Relaxed structures from a DFT study of interstitial H near the interface of pseudomorphic Al0.25Ga0.75N on GaN(0001)

They can include metastable forms and reference structures, such as a clean host or a free molecule. Learned potentials proposed many of the starting structures, and made any amorphous part.

A periodic cell (Al40Ga280HN320, net moment 1 μB), relaxed in HSE06:
641
Lattice="12.7344 11.0283 0 -12.7344 11.0283 0 0 0 25.7721" pbc="T T T"
N -0.002 1.84 0.711
N -4.778 4.595 0.711
N -1.591 4.594 0.711
N 1.588 4.593 0.709
N 4.776 4.593 0.709
N -6.368 7.353 0.667
N -3.185 7.355 0.711
N -0.003 7.353 0.665
N 3.181 7.354 0.709
N 6.367 7.352 0.664
N -11.142 10.108 0.712
N -7.962 10.109 0.712
N -4.775 10.108 0.712
N -1.595 10.108 0.711
N 1.592 10.109 0.709
N 4.772 10.109 0.709
N 7.96 10.109 0.709
N 11.139 10.108 0.711
N -9.552 12.867 0.667
N -6.368 12.869 0.712
N -3.184 12.866 0.667
N -0.001 12.869 0.711
N 3.181 12.867 0.665
N 6.367 12.869 0.709
N 9.549 12.866 0.667
N -4.778 15.621 0.709
N -1.591 15.622 0.711
N 1.589 15.623 0.711
N 4.776 15.623 0.711
N -3.184 18.383 0.709
N -0.001 18.381 0.667
N 3.182 18.383 0.712
Ga -3.185 3.671 1.335
Ga -0.002 3.676 1.348
Ga 3.182 3.671 1.335
Ga -4.782 6.436 1.335
Ga -1.589 6.436 1.335
Ga 1.584 6.435 1.331
Ga 4.779 6.435 1.331
Ga -9.552 9.191 1.348
Ga -6.368 9.185 1.335
Ga -3.185 9.191 1.348
Ga -0.001 9.185 1.335
Ga 3.182 9.191 1.343
Ga 6.367 9.185 1.33
Ga 9.549 9.19 1.347
Ga -1.597 11.95 1.335
Ga 11.136 11.95 1.335
Ga -11.139 11.95 1.335
Ga -7.965 11.951 1.335
Ga -4.772 11.95 1.335
Ga 1.596 11.95 1.335
Ga 4.769 11.952 1.331
Ga 7.962 11.95 1.335
Ga -6.368 14.705 1.348
Ga -3.185 14.699 1.334
Ga -0.001 14.704 1.348
Ga 3.182 14.699 1.334
Ga 6.366 14.705 1.347
Ga -4.779 17.463 1.331
Ga -1.588 17.464 1.334
Ga 1.586 17.465 1.335
Ga 4.779 17.465 1.335
Ga -0.001 20.213 1.335
N -3.185 3.674 3.293
N -0.002 3.675 3.3
N 3.182 3.675 3.293
N -4.779 6.435 3.292
N -1.592 6.434 3.292
N 1.584 6.432 3.286
N 4.776 6.434 3.286
N -9.552 9.191 3.301
N -6.368 9.189 3.293
N -3.185 9.191 3.301
N -0.001 9.188 3.292
N 3.182 9.191 3.294
N 6.367 9.188 3.286
N 9.549 9.19 3.3
N -11.142 11.949 3.293
N -7.962 11.949 3.293
N -4.775 11.949 3.293
N -1.594 11.948 3.293
N 1.593 11.948 3.292
N 7.959 11.948 3.292
N 11.139 11.948 3.293
N 4.772 11.954 3.286
N -6.368 14.705 3.301
N -3.184 14.701 3.292
N -0.001 14.704 3.301
N 3.182 14.704 3.292
N 6.366 14.706 3.3
N -4.774 17.46 3.286
N -1.59 17.462 3.292
N 1.589 17.463 3.292
N 4.776 17.463 3.292
N -0.001 20.217 3.293
Ga -0.002 1.837 3.93
Ga -4.776 4.596 3.929
Ga -1.594 4.596 3.929
Ga 1.59 4.595 3.928
Ga 4.773 4.597 3.929
Ga 3.179 7.349 3.917
Ga -6.369 7.353 3.933
Ga -3.185 7.352 3.929
Ga -0.002 7.352 3.931
Ga 6.37 7.35 3.92
Ga -11.145 10.11 3.929
Ga -7.959 10.111 3.93
Ga -4.777 10.11 3.929
Ga -1.591 10.11 3.93
Ga 1.591 10.109 3.929
Ga 4.775 10.114 3.916
Ga 7.956 10.109 3.929
Ga 11.142 10.11 3.93
Ga -9.552 12.867 3.933
Ga -6.368 12.866 3.93
Ga -3.184 12.866 3.933
Ga -0.001 12.865 3.93
Ga 3.182 12.868 3.931
Ga 6.366 12.867 3.928
Ga 9.549 12.866 3.933
Ga -4.774 15.623 3.928
Ga -1.593 15.624 3.929
Ga 1.591 15.625 3.929
Ga 4.773 15.625 3.929
Ga -3.184 18.379 3.928
Ga -0.001 18.381 3.933
Ga 3.183 18.38 3.929
N -0.002 1.836 5.887
N -4.776 4.597 5.886
N -1.594 4.595 5.886
N 1.588 4.591 5.886
N 4.774 4.597 5.887
N 3.163 7.341 5.866
N 6.385 7.341 5.868
N -6.369 7.353 5.888
N -3.186 7.352 5.886
N -0.006 7.352 5.888
N -11.144 10.11 5.886
N -7.96 10.11 5.887
N -4.777 10.11 5.886
N -1.592 10.109 5.887
N 1.592 10.109 5.887
N 4.775 10.132 5.866
N 7.956 10.109 5.887
N 11.141 10.109 5.887
N -9.552 12.867 5.888
N -6.368 12.866 5.887
N -3.183 12.865 5.888
N 0 12.866 5.887
N 3.181 12.871 5.888
N 6.368 12.871 5.886
N 9.549 12.866 5.888
N -4.773 15.62 5.886
N -1.592 15.623 5.886
N 1.59 15.625 5.886
N 4.774 15.625 5.886
N -3.18 18.38 5.886
N 0 18.381 5.888
N 3.183 18.381 5.886
Ga -3.185 3.677 6.523
Ga -0.003 3.674 6.523
Ga 3.182 3.678 6.523
Ga -4.777 6.434 6.523
Ga -1.596 6.433 6.523
Ga 1.584 6.429 6.519
Ga 4.774 6.441 6.517
Ga -9.552 9.191 6.523
Ga -6.368 9.191 6.523
Ga -3.185 9.191 6.522
Ga 0 9.19 6.523
Ga 3.189 9.186 6.516
Ga 6.359 9.187 6.517
Ga 9.549 9.19 6.522
Ga -11.144 11.947 6.523
Ga -7.96 11.948 6.523
Ga -4.777 11.947 6.523
Ga -1.591 11.946 6.523
Ga 1.591 11.947 6.523
Ga 7.956 11.947 6.523
Ga 11.141 11.947 6.523
Ga 4.775 11.955 6.519
Ga -6.368 14.706 6.523
Ga -3.183 14.703 6.523
Ga 0 14.704 6.522
Ga 3.182 14.707 6.523
Ga 6.367 14.707 6.523
Ga -4.769 17.457 6.519
Ga -1.591 17.461 6.523
Ga 1.592 17.462 6.523
Ga 4.774 17.462 6.523
Ga -0.001 20.219 6.523
H 4.772 8.273 7.428
N -3.184 3.679 8.479
N -0.001 3.676 8.481
N 3.18 3.672 8.48
N -4.777 6.434 8.479
N -1.594 6.434 8.479
N 1.589 6.432 8.478
N 4.774 6.414 8.497
N -9.551 9.19 8.481
N -6.369 9.19 8.479
N -3.186 9.19 8.481
N -0.006 9.191 8.48
N 3.166 9.2 8.499
N 6.383 9.2 8.497
N 9.555 9.191 8.482
N -11.145 11.946 8.479
N -7.96 11.946 8.479
N -4.776 11.946 8.479
N -1.593 11.948 8.479
N 4.775 11.949 8.478
N 11.142 11.948 8.479
N 1.588 11.952 8.48
N 7.96 11.952 8.48
N -6.366 14.7 8.482
N -3.185 14.704 8.479
N -0.002 14.707 8.481
N 3.182 14.706 8.479
N 6.366 14.705 8.481
N -4.775 17.461 8.478
N -1.593 17.462 8.479
N 1.591 17.462 8.479
N 4.774 17.461 8.479
N 0.001 20.218 8.479
Ga -0.001 1.837 9.116
Ga -4.775 4.596 9.116
Ga -1.593 4.597 9.116
Ga 1.591 4.595 9.116
Ga 4.773 4.578 9.124
Ga 3.177 7.348 9.124
Ga 6.372 7.349 9.122
Ga -6.369 7.352 9.114
Ga -3.185 7.351 9.116
Ga -0.002 7.353 9.114
Ga -11.144 10.109 9.116
Ga -7.959 10.109 9.116
Ga -4.778 10.109 9.116
Ga -1.595 10.11 9.117
Ga 1.574 10.119 9.124
Ga 4.775 10.117 9.124
Ga 7.972 10.119 9.124
Ga 11.146 10.11 9.117
Ga -9.553 12.863 9.114
Ga -6.367 12.862 9.116
Ga -3.185 12.866 9.114
Ga -0.003 12.868 9.116
Ga 3.182 12.867 9.114
Ga 6.367 12.866 9.116
Ga 9.552 12.87 9.114
Ga -4.775 15.623 9.116
Ga -1.595 15.625 9.116
Ga 1.592 15.625 9.116
Ga 4.773 15.624 9.116
Ga -3.184 18.38 9.116
Ga -0.001 18.381 9.114
Ga 3.183 18.379 9.116
N -0.001 1.836 11.074
N -4.774 4.597 11.073
N -1.595 4.597 11.073
N 1.593 4.596 11.074
N 4.772 4.592 11.08
N -3.185 7.35 11.073
N 3.181 7.349 11.079
N -6.368 7.352 11.068
N -0.001 7.353 11.069
N 6.367 7.352 11.073
N -11.146 10.11 11.073
N -7.958 10.11 11.074
N -4.779 10.11 11.073
N -1.592 10.111 11.074
N 1.584 10.113 11.08
N 4.777 10.112 11.079
N 7.96 10.113 11.08
N 11.145 10.111 11.074
N -9.552 12.865 11.069
N -6.368 12.863 11.074
N -3.185 12.866 11.068
N -0.002 12.865 11.074
N 3.182 12.867 11.069
N 6.366 12.864 11.074
N 9.55 12.868 11.069
N -4.775 15.625 11.074
N -1.596 15.625 11.073
N 1.593 15.625 11.073
N 4.772 15.625 11.073
N -3.185 18.378 11.074
N -0.001 18.381 11.068
N 3.183 18.378 11.073
Ga -3.184 3.675 11.712
Ga -0.001 3.676 11.7
Ga 3.181 3.672 11.715
Ga -4.779 6.434 11.712
Ga -1.591 6.435 11.712
Ga 1.587 6.434 11.714
Ga 4.776 6.432 11.713
Ga -9.552 9.19 11.7
Ga -6.369 9.188 11.712
Ga -3.185 9.19 11.701
Ga -0.004 9.188 11.715
Ga 3.181 9.192 11.702
Ga 6.368 9.189 11.713
Ga 9.552 9.19 11.703
Ga -11.142 11.948 11.712
Ga -7.962 11.948 11.712
Ga -4.774 11.948 11.712
Ga -1.595 11.949 11.712
Ga 11.14 11.949 11.712
Ga 1.592 11.951 11.715
Ga 4.772 11.951 11.714
Ga 7.961 11.951 11.715
Ga -6.367 14.702 11.703
Ga -3.185 14.702 11.712
Ga -0.002 14.705 11.7
Ga 3.182 14.703 11.711
Ga 6.366 14.705 11.7
Ga -4.777 17.462 11.714
Ga -1.591 17.463 11.712
Ga 1.589 17.463 11.711
Ga 4.776 17.463 11.711
Ga 0 20.216 11.712
N -0.001 3.676 13.649
N -9.552 9.19 13.649
N -3.185 9.19 13.649
N 3.182 9.191 13.65
N -0.001 14.705 13.649
N 6.366 14.705 13.649
N -3.185 3.642 13.673
N 3.182 3.641 13.675
N -4.807 6.451 13.672
N -1.563 6.451 13.673
N 1.56 6.45 13.674
N 4.804 6.45 13.674
N -6.369 9.156 13.673
N -0.002 9.155 13.674
N 6.367 9.156 13.674
N 9.55 9.19 13.651
N -11.114 11.965 13.673
N -7.99 11.965 13.673
N -4.746 11.965 13.673
N -1.623 11.965 13.673
N 1.62 11.966 13.674
N 4.744 11.966 13.674
N 7.988 11.966 13.674
N 11.111 11.965 13.673
N -6.368 14.704 13.651
N -3.185 14.67 13.673
N 3.182 14.67 13.672
N -4.806 17.479 13.674
N -1.563 17.479 13.673
N 1.561 17.479 13.672
N 4.804 17.479 13.672
N -0.001 20.184 13.673
Ga -0.001 1.84 14.289
Ga -4.778 4.595 14.289
Ga -1.591 4.594 14.289
Ga 1.589 4.594 14.29
Ga 4.776 4.594 14.29
Al -6.368 7.352 14.275
Ga -3.185 7.354 14.289
Al -0.002 7.352 14.277
Ga 3.182 7.354 14.29
Al 6.366 7.352 14.276
Ga -11.142 10.108 14.289
Ga -7.962 10.108 14.289
Ga -4.775 10.108 14.289
Ga -1.595 10.109 14.29
Ga 1.592 10.109 14.29
Ga 4.773 10.109 14.29
Ga 7.96 10.109 14.29
Ga 11.14 10.109 14.29
Al -9.552 12.866 14.276
Ga -6.368 12.868 14.29
Al -3.185 12.866 14.275
Ga -0.002 12.869 14.29
Al 3.182 12.867 14.276
Ga 6.366 12.869 14.29
Al 9.55 12.867 14.276
Ga -4.778 15.622 14.29
Ga -1.591 15.623 14.289
Ga 1.589 15.623 14.289
Ga 4.776 15.623 14.289
Ga -3.184 18.382 14.29
Al -0.001 18.381 14.275
Ga 3.182 18.382 14.289
N -0.001 1.873 16.246
N -4.807 4.578 16.246
N -1.563 4.578 16.246
N 1.56 4.578 16.247
N 4.804 4.577 16.246
N -6.368 7.352 16.17
N -3.185 7.387 16.246
N -0.001 7.352 16.171
N 3.182 7.387 16.246
N 6.366 7.352 16.171
N -11.114 10.092 16.246
N -7.991 10.092 16.246
N -4.746 10.092 16.246
N -1.624 10.092 16.246
N 1.621 10.092 16.246
N 4.744 10.092 16.246
N 7.988 10.092 16.246
N 11.111 10.092 16.247
N -9.552 12.866 16.171
N -6.368 12.901 16.247
N -3.185 12.866 16.171
N -0.001 12.902 16.246
N 3.182 12.867 16.171
N 6.366 12.902 16.246
N 9.55 12.867 16.171
N -4.807 15.606 16.247
N -1.563 15.606 16.246
N 1.56 15.606 16.246
N 4.804 15.606 16.246
N -3.185 18.416 16.247
N -0.001 18.381 16.17
N 3.182 18.415 16.246
Ga -3.185 3.668 16.849
Al -0.001 3.676 16.845
Ga 3.182 3.668 16.849
Ga -4.784 6.437 16.849
Ga -1.586 6.437 16.849
Ga 1.583 6.437 16.849
Ga 4.781 6.437 16.849
Al -9.552 9.19 16.845
Ga -6.369 9.182 16.849
Al -3.185 9.19 16.845
Ga -0.002 9.182 16.849
Al 3.182 9.19 16.845
Ga 6.366 9.182 16.849
Al 9.55 9.191 16.845
Ga -11.137 11.951 16.849
Ga -7.967 11.951 16.849
Ga -4.769 11.951 16.849
Ga -1.6 11.952 16.849
Ga 1.598 11.952 16.849
Ga 4.767 11.952 16.849
Ga 7.965 11.952 16.849
Ga 11.134 11.952 16.849
Al -6.368 14.704 16.845
Ga -3.185 14.696 16.849
Al -0.001 14.705 16.845
Ga 3.182 14.696 16.849
Al 6.366 14.705 16.845
Ga -4.784 17.466 16.849
Ga -1.586 17.466 16.849
Ga 1.583 17.466 16.849
Ga 4.781 17.466 16.849
Ga -0.001 20.21 16.849
N -0.001 3.676 18.737
N -9.552 9.19 18.737
N -3.185 9.19 18.737
N 3.182 9.19 18.737
N 9.55 9.19 18.737
N -6.368 14.704 18.737
N -0.001 14.705 18.737
N 6.366 14.705 18.737
N -3.185 3.639 18.806
N 3.182 3.639 18.806
N -4.809 6.452 18.806
N -1.561 6.452 18.806
N 1.558 6.452 18.806
N 4.806 6.452 18.806
N -6.369 9.153 18.806
N -0.001 9.153 18.806
N 6.366 9.153 18.806
N -11.111 11.966 18.806
N -7.993 11.966 18.806
N -4.744 11.966 18.806
N -1.626 11.966 18.806
N 1.623 11.966 18.806
N 4.742 11.966 18.806
N 7.99 11.966 18.806
N 11.109 11.966 18.806
N -3.185 14.667 18.806
N 3.182 14.667 18.806
N -4.809 17.48 18.806
N -1.56 17.48 18.806
N 1.558 17.48 18.806
N 4.807 17.48 18.806
N -0.001 20.181 18.806
Ga -0.001 1.846 19.41
Ga -4.783 4.591 19.41
Ga -1.586 4.591 19.41
Ga 1.584 4.591 19.41
Ga 4.781 4.591 19.41
Al -6.369 7.352 19.409
Ga -3.185 7.36 19.41
Al -0.001 7.352 19.409
Ga 3.182 7.36 19.41
Al 6.366 7.352 19.409
Ga -11.137 10.105 19.41
Ga -7.967 10.105 19.41
Ga -4.77 10.105 19.41
Ga -1.6 10.105 19.41
Ga 1.597 10.106 19.41
Ga 4.767 10.106 19.41
Ga 7.965 10.105 19.41
Ga 11.135 10.106 19.41
Al -9.552 12.866 19.409
Ga -6.368 12.874 19.41
Al -3.185 12.866 19.409
Ga -0.001 12.874 19.41
Al 3.182 12.867 19.409
Ga 6.366 12.874 19.41
Al 9.55 12.867 19.409
Ga -4.783 15.619 19.41
Ga -1.586 15.62 19.41
Ga 1.584 15.62 19.41
Ga 4.781 15.62 19.41
Ga -3.185 18.388 19.41
Al -0.001 18.381 19.409
Ga 3.182 18.388 19.41
N -6.369 7.352 21.299
N -0.001 7.352 21.298
N 6.366 7.352 21.298
N -9.552 12.866 21.299
N -3.185 12.866 21.299
N 3.182 12.867 21.298
N 9.55 12.867 21.298
N -0.001 18.381 21.299
N -0.001 1.875 21.368
N -4.809 4.577 21.368
N -1.561 4.577 21.368
N 1.558 4.576 21.368
N 4.806 4.576 21.367
N -3.185 7.39 21.368
N 3.182 7.389 21.367
N -11.111 10.091 21.368
N -7.993 10.091 21.368
N -4.744 10.091 21.368
N -1.626 10.091 21.368
N 1.623 10.091 21.367
N 4.742 10.091 21.367
N 7.99 10.091 21.367
N 11.109 10.091 21.368
N -6.368 12.904 21.368
N -0.001 12.904 21.368
N 6.366 12.904 21.368
N -4.809 15.605 21.368
N -1.561 15.605 21.368
N 1.558 15.605 21.368
N 4.806 15.605 21.368
N -3.185 18.418 21.368
N 3.182 18.418 21.368
Ga -3.185 3.668 21.971
Al -0.001 3.676 21.972
Ga 3.182 3.667 21.971
Ga -4.784 6.438 21.971
Ga -1.586 6.438 21.971
Ga 1.583 6.437 21.971
Ga 4.782 6.438 21.97
Al -9.552 9.19 21.973
Ga -6.369 9.182 21.971
Al -3.185 9.19 21.973
Ga -0.001 9.182 21.971
Al 3.182 9.19 21.971
Ga 6.366 9.182 21.97
Al 9.55 9.191 21.972
Ga -11.136 11.952 21.971
Ga -7.968 11.952 21.971
Ga -4.769 11.952 21.971
Ga -1.601 11.952 21.971
Ga 1.598 11.952 21.971
Ga 4.766 11.952 21.971
Ga 7.965 11.952 21.971
Ga 11.134 11.952 21.971
Al -6.368 14.704 21.972
Ga -3.185 14.696 21.971
Al -0.001 14.705 21.972
Ga 3.182 14.696 21.971
Al 6.366 14.705 21.972
Ga -4.784 17.466 21.971
Ga -1.585 17.466 21.971
Ga 1.583 17.466 21.971
Ga 4.782 17.466 21.971
Ga -0.001 20.21 21.971
N -3.185 3.637 23.928
N 3.182 3.636 23.927
N -0.002 3.676 23.865
N -4.811 6.453 23.928
N -1.559 6.453 23.928
N 1.556 6.453 23.927
N 4.808 6.453 23.927
N -9.552 9.191 23.866
N -6.368 9.151 23.928
N -3.185 9.191 23.866
N -0.002 9.151 23.927
N 3.182 9.191 23.865
N 6.366 9.151 23.927
N 9.55 9.191 23.865
N -11.11 11.967 23.928
N -7.994 11.967 23.928
N -4.742 11.967 23.928
N -1.627 11.967 23.928
N 1.625 11.967 23.927
N 4.74 11.968 23.927
N 7.992 11.967 23.927
N 11.107 11.967 23.928
N -6.368 14.704 23.865
N -3.184 14.665 23.928
N -0.001 14.705 23.866
N 3.182 14.665 23.927
N 6.366 14.705 23.865
N -4.81 17.481 23.927
N -1.558 17.481 23.928
N 1.556 17.482 23.928
N 4.808 17.482 23.928
N -0.001 20.179 23.928
Ga -0.001 1.843 24.53
Ga -4.781 4.593 24.53
Ga -1.589 4.593 24.53
Ga 1.586 4.592 24.529
Ga 4.779 4.592 24.529
Al -6.369 7.353 24.54
Ga -3.185 7.357 24.53
Al -0.002 7.352 24.538
Ga 3.182 7.357 24.528
Al 6.366 7.352 24.537
Ga -11.139 10.107 24.53
Ga -7.965 10.107 24.53
Ga -4.772 10.107 24.53
Ga -1.597 10.107 24.53
Ga 1.594 10.107 24.529
Ga 4.77 10.107 24.528
Ga 7.963 10.107 24.529
Ga 11.137 10.107 24.53
Al -9.552 12.866 24.54
Ga -6.368 12.871 24.53
Al -3.185 12.866 24.539
Ga -0.001 12.872 24.53
Al 3.182 12.867 24.538
Ga 6.366 12.872 24.529
Al 9.55 12.866 24.539
Ga -4.781 15.62 24.529
Ga -1.589 15.621 24.53
Ga 1.586 15.621 24.53
Ga 4.779 15.621 24.53
Ga -3.184 18.386 24.529
Al -0.001 18.381 24.539
Ga 3.182 18.386 24.53
